Relaxed surfaces of VNi20B6Al2 (Fm-3m)

Miller indices refer to the conventional cell with roughly a = 10.4 Å. A slab's termination, or an adsorbate's site, needn't be the most stable one. Unless it was free, the lattice is the bulk crystal's, which may come from another functional.

A (111) slab with H added as an adsorbate (Al4B12HNi40V2), relaxed in r2SCAN with the first 39 atoms held:
59
Lattice="7.3386 0 0 -3.6693 6.3554 0 0 0 25.1355" pbc="T T F"
Ni -1.715 3.247 6.135
Ni 1.715 3.247 6.135
Ni 0 6.217 6.135
Ni 1.253 0.723 6.292
Ni 6.086 0.723 6.292
Ni 3.669 4.909 6.292
B 0 2.303 6.642
B -1.675 5.204 6.642
B 1.675 5.204 6.642
Al 3.669 2.118 6.892
Ni 0 4.237 7.447
V 0 0 8.266
Ni 2.472 0.003 8.322
Ni 4.866 0.003 8.322
Ni 1.239 2.139 8.322
Ni 6.1 2.139 8.322
Ni 2.436 4.213 8.322
Ni 4.902 4.213 8.322
Ni 3.669 2.118 9.255
Al 0 4.237 9.829
B 1.997 1.153 9.957
B 5.342 1.153 9.957
B 3.669 4.049 9.957
Ni 0 1.43 10.342
Ni -2.431 5.64 10.342
Ni 2.431 5.64 10.342
Ni 3.669 0.118 10.619
Ni 1.937 3.119 10.619
Ni 5.402 3.119 10.619
Ni 1.937 1.118 12.016
Ni 5.402 1.118 12.016
Ni 3.669 4.119 12.016
Ni 0 2.807 12.293
Ni -1.239 4.952 12.293
Ni 1.239 4.952 12.293
B 3.669 0.187 12.678
B 1.997 3.084 12.678
B 5.342 3.084 12.678
Al 0 0 12.806
Ni 3.669 2.118 13.38
Ni 2.441 0.025 14.318
Ni 4.898 0.025 14.318
Ni 1.242 2.101 14.318
Ni 6.097 2.101 14.318
V 0 4.237 14.337
Ni 2.47 4.229 14.318
Ni 4.868 4.229 14.318
Ni 0 0 15.175
Al 3.669 2.118 15.748
B 0 1.913 15.977
B -2.013 5.399 15.977
B 2.013 5.399 15.977
Ni -1.233 3.525 16.371
Ni 1.233 3.525 16.371
Ni 0 5.661 16.371
Ni 1.713 0.989 16.498
Ni 5.626 0.989 16.498
Ni 3.669 4.377 16.498
H 0 4.237 17.304

A (111) slab with H added as an adsorbate (Al4B12HNi40V2), relaxed in r2SCAN with the first 39 atoms held:
59
Lattice="7.3386 0 0 -3.6693 6.3554 0 0 0 25.1355" pbc="T T F"
Ni -1.715 3.247 6.135
Ni 1.715 3.247 6.135
Ni 0 6.217 6.135
Ni 1.253 0.723 6.292
Ni 6.086 0.723 6.292
Ni 3.669 4.909 6.292
B 0 2.303 6.642
B -1.675 5.204 6.642
B 1.675 5.204 6.642
Al 3.669 2.118 6.892
Ni 0 4.237 7.447
V 0 0 8.266
Ni 2.472 0.003 8.322
Ni 4.866 0.003 8.322
Ni 1.239 2.139 8.322
Ni 6.1 2.139 8.322
Ni 2.436 4.213 8.322
Ni 4.902 4.213 8.322
Ni 3.669 2.118 9.255
Al 0 4.237 9.829
B 1.997 1.153 9.957
B 5.342 1.153 9.957
B 3.669 4.049 9.957
Ni 0 1.43 10.342
Ni -2.431 5.64 10.342
Ni 2.431 5.64 10.342
Ni 3.669 0.118 10.619
Ni 1.937 3.119 10.619
Ni 5.402 3.119 10.619
Ni 1.937 1.118 12.016
Ni 5.402 1.118 12.016
Ni 3.669 4.119 12.016
Ni 0 2.807 12.293
Ni -1.239 4.952 12.293
Ni 1.239 4.952 12.293
B 3.669 0.187 12.678
B 1.997 3.084 12.678
B 5.342 3.084 12.678
Al 0 0 12.806
Ni 3.666 2.12 13.39
Ni 2.421 0.02 14.286
Ni 4.899 0.035 14.312
Ni 1.246 2.108 14.321
Ni 6.097 2.103 14.318
Ni 2.469 4.249 14.316
Ni 4.862 4.236 14.307
V 0 4.252 14.39
Ni 0.012 0.025 15.187
Al 3.675 2.157 15.749
B 0.01 1.941 15.994
B -1.994 5.393 15.974
B 1.975 5.408 15.99
Ni -1.268 3.517 16.348
Ni 1.246 3.532 16.35
Ni -0.011 5.727 16.395
Ni 1.748 0.991 16.519
Ni 5.643 1.009 16.513
Ni 3.662 4.411 16.499
H 3.227 0.824 17.21

A (111) slab with H added as an adsorbate (Al4B12HNi40V2), relaxed in r2SCAN with the first 39 atoms held:
59
Lattice="7.3386 0 0 -3.6693 6.3554 0 0 0 25.1355" pbc="T T F"
Ni -1.715 3.247 6.135
Ni 1.715 3.247 6.135
Ni 0 6.217 6.135
Ni 1.253 0.723 6.292
Ni 6.086 0.723 6.292
Ni 3.669 4.909 6.292
B 0 2.303 6.642
B -1.675 5.204 6.642
B 1.675 5.204 6.642
Al 3.669 2.118 6.892
Ni 0 4.237 7.447
V 0 0 8.266
Ni 2.472 0.003 8.322
Ni 4.866 0.003 8.322
Ni 1.239 2.139 8.322
Ni 6.1 2.139 8.322
Ni 2.436 4.213 8.322
Ni 4.902 4.213 8.322
Ni 3.669 2.118 9.255
Al 0 4.237 9.829
B 1.997 1.153 9.957
B 5.342 1.153 9.957
B 3.669 4.049 9.957
Ni 0 1.43 10.342
Ni -2.431 5.64 10.342
Ni 2.431 5.64 10.342
Ni 3.669 0.118 10.619
Ni 1.937 3.119 10.619
Ni 5.402 3.119 10.619
Ni 1.937 1.118 12.016
Ni 5.402 1.118 12.016
Ni 3.669 4.119 12.016
Ni 0 2.807 12.293
Ni -1.239 4.952 12.293
Ni 1.239 4.952 12.293
B 3.669 0.187 12.678
B 1.997 3.084 12.678
B 5.342 3.084 12.678
Al 0 0 12.806
Ni 3.673 2.117 13.4
Ni 2.438 0.026 14.323
Ni 4.905 0.018 14.299
Ni 1.241 2.098 14.308
Ni 6.106 2.099 14.299
Ni 2.473 4.232 14.308
Ni 4.866 4.231 14.323
V -0.006 4.24 14.4
Ni 7.315 0.014 15.176
Al 3.664 2.122 15.78
B -0.001 1.938 15.98
B -1.984 5.382 15.994
B 1.99 5.387 15.98
Ni -1.247 3.504 16.356
Ni 1.275 3.501 16.352
Ni 0.011 5.683 16.356
Ni 1.681 0.979 16.504
Ni 5.61 0.998 16.512
Ni 3.662 4.41 16.504
H 4.535 1.619 17.406

A (111) slab with OH added as an adsorbate (Al4B12HNi40OV2), relaxed in r2SCAN with the first 39 atoms held:
60
Lattice="7.3386 0 0 -3.6693 6.3554 0 0 0 25.1355" pbc="T T F"
Ni -1.715 3.247 6.135
Ni 1.715 3.247 6.135
Ni 0 6.217 6.135
Ni 1.253 0.723 6.292
Ni 6.086 0.723 6.292
Ni 3.669 4.909 6.292
B 0 2.303 6.642
B -1.675 5.204 6.642
B 1.675 5.204 6.642
Al 3.669 2.118 6.892
Ni 0 4.237 7.447
V 0 0 8.266
Ni 2.472 0.003 8.322
Ni 4.866 0.003 8.322
Ni 1.239 2.139 8.322
Ni 6.1 2.139 8.322
Ni 2.436 4.213 8.322
Ni 4.902 4.213 8.322
Ni 3.669 2.118 9.255
Al 0 4.237 9.829
B 1.997 1.153 9.957
B 5.342 1.153 9.957
B 3.669 4.049 9.957
Ni 0 1.43 10.342
Ni -2.431 5.64 10.342
Ni 2.431 5.64 10.342
Ni 3.669 0.118 10.619
Ni 1.937 3.119 10.619
Ni 5.402 3.119 10.619
Ni 1.937 1.118 12.016
Ni 5.402 1.118 12.016
Ni 3.669 4.119 12.016
Ni 0 2.807 12.293
Ni -1.239 4.952 12.293
Ni 1.239 4.952 12.293
B 3.669 0.187 12.678
B 1.997 3.084 12.678
B 5.342 3.084 12.678
Al 0 0 12.806
Ni 3.667 2.117 13.404
Ni 2.419 0.018 14.311
Ni 4.883 0.021 14.321
Ni 1.225 2.086 14.311
Ni 6.085 2.089 14.309
Ni 2.459 4.219 14.321
Ni 4.851 4.226 14.309
V -0.018 4.227 14.385
Ni 3.612 6.323 15.176
Al 3.515 2.031 15.744
B -0.005 1.943 15.956
B -1.99 5.381 15.956
B 2.002 5.394 16.019
Ni -1.199 3.545 16.375
Ni 1.263 3.515 16.353
Ni 0.005 5.692 16.353
Ni 1.609 0.929 16.525
Ni 5.629 0.988 16.542
Ni 3.669 4.382 16.541
O 4.448 2.569 17.349
H 4.097 2.367 18.225

A (111) slab with OH added as an adsorbate (Al4B12HNi40OV2), relaxed in r2SCAN with the first 39 atoms held:
60
Lattice="7.3386 0 0 -3.6693 6.3554 0 0 0 25.1355" pbc="T T F"
Ni -1.715 3.247 6.135
Ni 1.715 3.247 6.135
Ni 0 6.217 6.135
Ni 1.253 0.723 6.292
Ni 6.086 0.723 6.292
Ni 3.669 4.909 6.292
B 0 2.303 6.642
B -1.675 5.204 6.642
B 1.675 5.204 6.642
Al 3.669 2.118 6.892
Ni 0 4.237 7.447
V 0 0 8.266
Ni 2.472 0.003 8.322
Ni 4.866 0.003 8.322
Ni 1.239 2.139 8.322
Ni 6.1 2.139 8.322
Ni 2.436 4.213 8.322
Ni 4.902 4.213 8.322
Ni 3.669 2.118 9.255
Al 0 4.237 9.829
B 1.997 1.153 9.957
B 5.342 1.153 9.957
B 3.669 4.049 9.957
Ni 0 1.43 10.342
Ni -2.431 5.64 10.342
Ni 2.431 5.64 10.342
Ni 3.669 0.118 10.619
Ni 1.937 3.119 10.619
Ni 5.402 3.119 10.619
Ni 1.937 1.118 12.016
Ni 5.402 1.118 12.016
Ni 3.669 4.119 12.016
Ni 0 2.807 12.293
Ni -1.239 4.952 12.293
Ni 1.239 4.952 12.293
B 3.669 0.187 12.678
B 1.997 3.084 12.678
B 5.342 3.084 12.678
Al 0 0 12.806
Ni 3.669 2.118 13.349
Ni 2.436 0.028 14.323
Ni 4.903 0.028 14.323
Ni 1.242 2.096 14.323
Ni 6.096 2.096 14.323
V 0 4.237 14.33
Ni 2.476 4.232 14.323
Ni 4.863 4.232 14.323
Ni 0 0 15.225
Al 3.669 2.118 15.636
B 0 1.921 16.009
B -2.006 5.395 16.009
B 2.006 5.395 16.009
Ni -1.219 3.533 16.321
Ni 1.219 3.533 16.321
Ni 0 5.644 16.321
Ni 1.719 0.992 16.547
Ni 5.62 0.992 16.547
Ni 3.669 4.37 16.547
O 3.669 2.118 17.476
H 3.669 2.118 18.435
